Relaxed crystal structures

FeSi2 (P4/mmm), relaxed in OFR2:
{"group": "P4/mmm", "cell": {"a": 2.681, "c": 5.102}, "sites": [["Fe", "1a", 0, 0, 0], ["Si", "2h", 0.5, 0.5, 0.2716]]}

FeBeSi2 (Fm-3m), relaxed in r2SCAN:
{"group": "Fm-3m", "cell": {"a": 5.471}, "sites": [["Fe", "4a", 0, 0, 0], ["Be", "4b", 0.5, 0.5, 0.5], ["Si", "8c", 0.25, 0.25, 0.25]]}

FeBeSi2 (I-4m2), relaxed in r2SCAN:
{"group": "I-4m2", "cell": {"a": 4.492, "c": 4.547}, "sites": [["Fe", "2a", 0, 0, 0], ["Be", "2c", 0, 0.5, 0.25], ["Si", "2b", 0, 0, 0.5], ["Si", "2d", 0, 0.5, 0.75]]}

Fe5ZnAl9 (I4), relaxed in r2SCAN:
{"group": "I4", "cell": {"a": 6.7, "c": 8.495}, "sites": [["Fe", "2a", 0, 0, 0], ["Fe", "8c", 0.1981, 0.3997, 0.0087], ["Zn", "2a", 0, 0, 0.348], ["Al", "2a", 0, 0, 0.6556], ["Al", "8c", 0.1998, 0.4018, 0.3535], ["Al", "8c", 0.2052, 0.4016, 0.6595]]}

Fe5Be5GaSi4 (I4), relaxed in r2SCAN:
{"group": "I4", "cell": {"a": 6.277, "c": 7.419}, "sites": [["Fe", "2a", 0, 0, 0], ["Fe", "8c", 0.1954, 0.3978, -0.0148], ["Be", "2a", 0, 0, 0.3335], ["Be", "8c", 0.1972, 0.3987, 0.3378], ["Ga", "2a", 0, 0, 0.6646], ["Si", "8c", 0.1976, 0.3987, 0.6572]]}

FeAl3 (P4/mmm), relaxed in r2SCAN:
{"group": "P4/mmm", "cell": {"a": 3.135, "c": 5.536}, "sites": [["Fe", "1a", 0, 0, 0], ["Al", "2h", 0.5, 0.5, 0.2259], ["Al", "1b", 0, 0, 0.5]]}

Fe9BeAl17 (I4mm), relaxed in r2SCAN:
{"group": "I4mm", "cell": {"a": 8.931, "c": 8.428}, "sites": [["Fe", "2a", 0, 0, 0], ["Fe", "8d", 0.3326, 0, 0.0086], ["Fe", "8c", 0.334, 0.334, 0.0061], ["Be", "2a", 0, 0, 0.3675], ["Al", "8d", 0.334, 0, 0.3551], ["Al", "8c", 0.3323, 0.3323, 0.3543], ["Al", "2a", 0, 0, 0.6563], ["Al", "8d", 0.3331, 0, 0.6602], ["Al", "8c", 0.3395, 0.3395, 0.6652]]}

Fe9BeAl17 (P4/mmm), relaxed in r2SCAN:
{"group": "P4/mmm", "cell": {"a": 8.932, "c": 8.427}, "sites": [["Fe", "1a", 0, 0, 0], ["Fe", "4l", 0.3317, 0, 0], ["Fe", "4j", 0.3314, 0.3314, 0], ["Fe", "1d", 0.5, 0.5, 0.5], ["Fe", "4o", 0.1663, 0.5, 0.5], ["Fe", "4k", 0.1616, 0.1616, 0.5], ["Be", "2g", 0, 0, 0.3635], ["Al", "8s", 0.3334, 0, 0.3474], ["Al", "8r", 0.3315, 0.3315, 0.3464], ["Al", "2h", 0.5, 0.5, 0.1534], ["Al", "8t", 0.1659, 0.5, 0.1529], ["Al", "8r", 0.16, 0.16, 0.1573]]}

Fe9BeAl17 (I4mm), relaxed in r2SCAN:
{"group": "I4mm", "cell": {"a": 9.036, "c": 8.425}, "sites": [["Be", "2a", 0, 0, -0.0105], ["Fe", "8d", 0.3301, 0, -0.0007], ["Fe", "8c", 0.3312, 0.3312, 0.0042], ["Fe", "2a", 0, 0, 0.3531], ["Al", "8d", 0.3318, 0, 0.3487], ["Al", "8c", 0.3315, 0.3315, 0.3431], ["Al", "2a", 0, 0, 0.648], ["Al", "8d", 0.3367, 0, 0.6565], ["Al", "8c", 0.3376, 0.3376, 0.6563]]}
